Relaxed structures: BiAlO3/NaSbO3 on LaAlO3(001)

Each layer is strained to the substrate's lattice, and an alloy is one ordered cell. In a superlattice, the layers' middles were held while the interfaces relaxed.

Bulk BiAlO3, strained in its (001) plane, started from a⁻a⁻c⁻ tilts (BiAlO3), relaxed in r2SCAN:
{"group": "C2/c", "cell": {"a": 9.234, "b": 5.363, "c": 5.363, "beta": 125.49}, "sites": [["Al", "4d", 0.25, 0.25, 0.5], ["Bi", "4e", 0, 0.2659, 0.75], ["O", "4e", 0, 0.1837, 0.25], ["O", "8f", 0.2102, 0.4996, 0.2098]]}

A superlattice of the two layers (11 Al, 11 Bi, 13 Na, 72 O and 13 Sb atoms), relaxed in r2SCAN:
120
Lattice="5.363 0 0 0 5.363 0 0 0 45.7993" pbc="T T T"
O 3.863 1.191 0.318
O 4.215 3.899 0.297
O 0.334 0.119 1.882
Bi 5.322 2.42 1.891
O 2.346 2.77 1.896
Bi 2.672 5.191 1.926
O 3.891 1.23 3.532
O 4.142 3.905 3.553
Al 2.697 2.697 3.817
Al 5.348 5.359 3.777
O 1.216 1.483 4.029
O 1.479 4.166 4.021
Bi 2.637 0.194 5.667
O 3.019 2.608 5.672
Bi 0.026 2.882 5.652
O 5.033 5.288 5.661
O 1.181 1.499 7.279
O 1.501 4.18 7.279
Al 0 0 7.534
Al 2.682 2.682 7.534
O 3.862 1.183 7.789
O 4.182 3.864 7.789
O 0.342 0.08 9.418
Bi 5.329 2.482 9.418
O 2.34 2.762 9.418
Bi 2.715 5.163 9.418
O 3.862 1.183 11.046
O 4.182 3.864 11.046
Al 0 0 11.301
Al 2.682 2.682 11.301
O 1.181 1.499 11.556
O 1.501 4.18 11.556
Bi 2.648 0.2 13.185
O 3.023 2.601 13.185
Bi 0.034 2.881 13.185
O 5.021 5.283 13.185
O 1.205 1.494 14.807
O 1.529 4.203 14.839
Al 2.687 2.683 15.053
Al 5.347 5.358 15.056
O 3.899 1.208 15.32
O 4.205 3.857 15.253
O 0.325 0.054 16.932
Bi 5.183 2.449 16.904
O 2.463 2.81 16.936
Bi 2.566 5.098 16.991
O 3.954 1.27 18.571
O 4.199 3.869 18.667
Al 0.011 0.028 18.836
Al 2.656 2.646 18.834
O 1.194 1.494 19.001
O 1.478 4.153 19.022
Bi 0.001 2.854 20.403
Na 2.671 0.124 20.537
O 3.032 2.566 20.744
O 5.005 5.304 20.748
O 1.643 4.301 22.319
O 1.057 1.631 22.4
Sb 2.698 2.673 22.683
Sb 0.009 5.36 22.679
O 3.757 1.066 23.036
O 4.335 3.726 22.985
O 0.472 0.109 24.6
Na 5.344 2.465 24.608
O 2.236 2.826 24.6
Na 2.722 5.155 24.609
O 3.754 1.074 26.175
O 4.309 3.754 26.176
Sb 0.007 0 26.524
Sb 2.691 2.684 26.524
O 1.068 1.615 26.854
O 1.629 4.295 26.869
O 3.15 2.553 28.443
Na 0.039 2.893 28.446
O 4.903 5.237 28.441
Na 2.652 0.213 28.452
O 1.06 1.614 30.025
O 1.622 4.295 30.025
Sb 0 0 30.365
Sb 2.682 2.682 30.365
O 3.741 1.068 30.705
O 4.303 3.749 30.705
O 0.457 0.125 32.294
Na 5.33 2.472 32.294
O 2.224 2.807 32.294
Na 2.715 5.154 32.294
O 3.741 1.068 33.884
O 4.303 3.749 33.884
Sb 0 0 34.224
Sb 2.682 2.682 34.224
O 1.06 1.614 34.564
O 1.622 4.295 34.564
Na 2.648 0.209 36.153
O 3.139 2.556 36.153
Na 0.033 2.891 36.153
O 4.906 5.238 36.153
O 1.06 1.606 37.729
O 1.616 4.291 37.726
Sb 2.677 2.68 38.068
Sb 5.362 5.36 38.087
O 3.739 1.068 38.416
O 4.298 3.747 38.416
O 0.457 0.121 40.013
Na 5.318 2.459 40.003
O 2.2 2.812 39.978
Na 2.712 5.151 39.998
O 3.738 1.068 41.57
O 4.294 3.746 41.577
Sb 2.673 2.675 41.88
Sb 5.355 5.358 41.96
O 1.065 1.616 42.262
O 1.626 4.281 42.268
Na 2.674 0.166 43.848
O 3.138 2.545 43.81
Na 0.027 2.881 43.854
O 4.963 5.26 43.864
Al 0.012 0.007 45.638
O 1.046 1.627 45.584
O 1.599 4.353 45.584
Sb 2.663 2.718 45.668
